Relaxed structures from a DFT study of the etch step (*O)2Si(OH)2 + HCOOH(g) → (*O)Si(OCHO)(OH)2 + *OH (HCOOH breaking the Si-O back bond; once the site has reacted with 1 H2O) on amorphous SiO2 with 4.1 OH per nm²

They can include metastable forms, forms that only their symmetry keeps from distorting, and reference structures, such as a clean host or a free molecule. Many lattices were held, and may come from another functional. Learned potentials proposed many of the starting structures, and made any amorphous part.

A slab (1 C, 16 H, 63 O and 29 Si atoms), relaxed in r2SCAN+rVV10 with the first 34 atoms held:
109
Lattice="12.0481 0 0 -0.1842 12.0409 0 0 0 25" pbc="T T F"
H 6.495 8.504 6
H 1.397 2.37 6.221
H 5.891 4.253 6.189
H 11.44 11.547 6.235
O 0.269 11.591 6.618
O 0.771 2.226 6.933
O 8.161 3.645 7.092
H 10.633 4.226 7.212
Si 6.606 3.958 7.436
Si 6.571 8.685 7.449
Si 0.771 0.764 7.654
O 7.192 10.182 7.744
H 2.94 4.14 7.884
Si 9.444 3.98 8.027
O 5.941 2.668 8.148
O 7.549 7.546 8.092
O 5.076 8.57 8.086
O 2.237 0.405 8.21
O 6.488 5.182 8.481
O 9.145 0.083 8.704
O 11.695 0.874 8.784
O 9.067 5.368 8.81
O 3.884 10.753 8.875
O 9.703 2.679 8.951
Si 7.654 6.183 8.968
Si 7.948 10.878 9.001
Si 3.326 0.06 9.347
Si 10.2 1.178 9.301
Si 4.285 9.267 9.312
O 8.806 9.659 9.647
O 2.968 8.441 9.835
O 6.863 11.426 10.101
O 5.329 9.28 10.562
O 2.308 11.819 10.685
Si 2.943 4.258 9.356
O 2.992 5.857 9.512
Si 5.346 2.509 9.635
O 4.484 1.142 9.657
O 4.308 3.684 10.022
O 1.692 3.574 10.167
O 7.361 6.447 10.543
O 6.64 2.649 10.582
Si 2.867 7.024 10.591
O 10.244 1.053 10.906
Si 9.285 9.53 11.195
O 1.454 6.801 11.344
O 10.844 9.865 11.387
O 4.17 7.04 11.59
Si 1.243 3.253 11.71
Si 7.162 11.546 11.714
O 11.682 3.078 11.805
O 9.007 8.05 11.754
O 9.003 3.149 11.948
Si 5.001 8.425 11.927
Si 7.479 2.56 11.962
Si 7.704 7.12 11.972
O 8.418 10.594 12.045
Si 2.039 0.271 12.144
Si 10.337 2.195 12.062
O 7.724 0.988 12.181
O 1.995 1.898 12.229
O 0.36 11.763 12.315
O 6.439 8.006 12.503
O 1.697 4.528 12.633
Si 11.65 10.389 12.684
Si 1.247 6.088 12.791
O 5.998 11.159 12.78
O 4.04 9.271 12.901
H 4.747 5.521 13.049
O 6.579 3.24 13.091
O 8.027 6.07 13.148
O 0.627 9.209 13.094
O 2.797 11.628 13.274
O 11.781 6.153 13.371
O 10.386 1.46 13.494
O 2.1 7.056 13.799
O 4.956 5.175 13.925
O 10.659 10.832 13.885
Si 3.464 10.326 13.988
O 4.285 2.506 14.118
Si 5.475 3.681 14.185
Si 1.358 8.425 14.324
Si 6.138 11.223 14.423
Si 10.664 0.266 14.565
Si 8.322 6.379 14.729
H 2.685 1.523 14.843
C 3.145 2.52 14.843
O 9.782 7.09 14.836
Si 11.312 6.63 14.874
O 2.417 9.491 14.917
O 7.221 10.123 14.935
O 4.654 10.853 14.944
O 6.839 0.612 14.998
H 7.138 8.238 15.211
H 8.069 10.48 15.247
O 0.018 0.553 15.341
H 6.283 1.357 15.269
O 0.206 7.886 15.335
H 8.573 0.596 15.402
O 2.688 3.475 15.408
O 7.202 7.29 15.42
O 8.377 4.936 15.5
O 9.422 0.155 15.597
O 6.07 3.457 15.669
H 6.897 3.947 15.85
H 9.227 4.734 15.911
O 11.383 5.377 15.913
H 0.015 1.188 16.061
H 0.185 4.95 16.067

A slab (1 C, 16 H, 63 O and 29 Si atoms), relaxed in r2SCAN+rVV10 with the first 34 atoms held:
109
Lattice="12.0481 0 0 -0.1842 12.0409 0 0 0 25" pbc="T T F"
H 6.495 8.504 6
H 1.397 2.37 6.221
H 5.891 4.253 6.189
H 11.44 11.547 6.236
O 0.269 11.59 6.618
O 0.771 2.226 6.933
O 8.161 3.645 7.092
H 10.634 4.226 7.212
Si 6.606 3.958 7.436
Si 6.571 8.685 7.449
Si 0.771 0.764 7.654
O 7.192 10.182 7.744
H 2.94 4.14 7.884
Si 9.444 3.98 8.027
O 5.941 2.668 8.148
O 7.549 7.546 8.092
O 5.076 8.57 8.086
O 2.237 0.405 8.21
O 6.488 5.182 8.481
O 9.145 0.083 8.704
O 11.695 0.874 8.784
O 9.067 5.368 8.81
O 3.884 10.753 8.875
O 9.703 2.679 8.951
Si 7.654 6.183 8.968
Si 7.948 10.878 9
Si 3.326 0.06 9.346
Si 10.2 1.178 9.301
Si 4.285 9.267 9.312
O 8.806 9.659 9.647
O 2.968 8.441 9.835
O 6.863 11.426 10.101
O 5.329 9.28 10.562
O 2.308 11.819 10.685
Si 2.965 4.263 9.349
O 2.971 5.863 9.482
Si 5.354 2.513 9.643
O 4.478 1.152 9.66
O 4.339 3.711 10.006
O 1.743 3.558 10.181
O 7.37 6.447 10.546
O 6.628 2.635 10.622
Si 2.867 7.015 10.579
O 10.263 1.021 10.903
Si 9.263 9.541 11.205
O 1.455 6.785 11.341
O 10.817 9.892 11.404
O 4.175 7.02 11.554
Si 1.304 3.234 11.721
Si 7.142 11.56 11.713
O 11.742 3.056 11.758
O 8.989 8.062 11.783
O 9.073 3.138 11.851
Si 4.973 8.405 11.908
Si 10.396 2.194 12.021
Si 7.536 2.577 11.964
Si 7.676 7.138 11.971
O 8.393 10.604 12.053
Si 2.059 0.26 12.158
O 7.699 0.996 12.226
O 2.051 1.885 12.258
O 0.372 11.764 12.336
O 6.419 8.026 12.499
O 1.712 4.515 12.658
Si 11.63 10.406 12.699
O 5.939 11.137 12.722
Si 1.23 6.065 12.78
O 3.966 9.216 12.869
O 0.576 9.197 13.1
O 6.813 3.365 13.175
O 7.955 6.083 13.175
H 7.141 4.269 13.306
O 11.749 6.126 13.336
O 2.802 11.592 13.288
O 10.446 1.506 13.473
O 2.054 7.033 13.814
O 10.651 10.865 13.913
Si 3.42 10.255 13.979
Si 1.289 8.394 14.325
Si 6.033 11.277 14.356
Si 10.685 0.325 14.548
O 6.309 0.793 14.749
Si 8.207 6.484 14.762
Si 11.293 6.541 14.856
O 9.747 6.956 14.89
O 2.351 9.458 14.923
O 4.641 10.688 14.937
O 7.254 10.417 14.98
H 7.302 8.561 15.146
H 8.054 10.943 15.208
O 12.035 0.756 15.346
O 7.21 7.605 15.316
O 0.122 7.857 15.317
O 9.382 0.203 15.519
O 7.956 5.12 15.614
O 5.088 2.853 15.677
H 8.968 1.048 15.79
H 8.017 3.382 15.765
O 11.607 5.253 15.786
H 3.734 4.308 15.923
Si 6.365 1.82 15.983
H 0.215 0.254 16.131
O 7.831 2.48 16.104
C 4.786 4.06 16.124
H 7.124 5.11 16.145
O 5.545 4.823 16.676
H 11.202 5.193 16.653
H 5.414 0.414 17.446
O 6.103 1.082 17.4
